Relaxed crystal structures

Ti3AuO (Pm-3m), relaxed in r2SCAN+rVV10:
{"group": "Pm-3m", "cell": {"a": 4.103}, "sites": [["Ti", "3c", 0, 0.5, 0.5], ["Au", "1a", 0, 0, 0], ["O", "1b", 0.5, 0.5, 0.5]]}

TiO (Pm-3m), relaxed in r2SCAN+rVV10:
{"group": "Pm-3m", "cell": {"a": 4.049}, "sites": [["Ti", "3c", 0, 0.5, 0.5], ["O", "3d", 0.5, 0, 0]]}

Ti3PdO (Pm-3m), relaxed in r2SCAN+rVV10:
{"group": "Pm-3m", "cell": {"a": 4.071}, "sites": [["Ti", "3c", 0, 0.5, 0.5], ["Pd", "1a", 0, 0, 0], ["O", "1b", 0.5, 0.5, 0.5]]}

ZrTi2O3 (P-62m), relaxed in r2SCAN+rVV10:
{"group": "P-62m", "cell": {"a": 5.06, "c": 2.949}, "sites": [["Zr", "1a", 0, 0, 0], ["Ti", "2d", "1/3", "2/3", 0.5], ["O", "3f", 0.4152, 0, 0]]}

ScTi2O3 (P-62m), relaxed in r2SCAN+rVV10:
{"group": "P-62m", "cell": {"a": 5.048, "c": 2.906}, "sites": [["Sc", "1a", 0, 0, 0], ["Ti", "2d", "1/3", "2/3", 0.5], ["O", "3f", 0.4073, 0, 0]]}
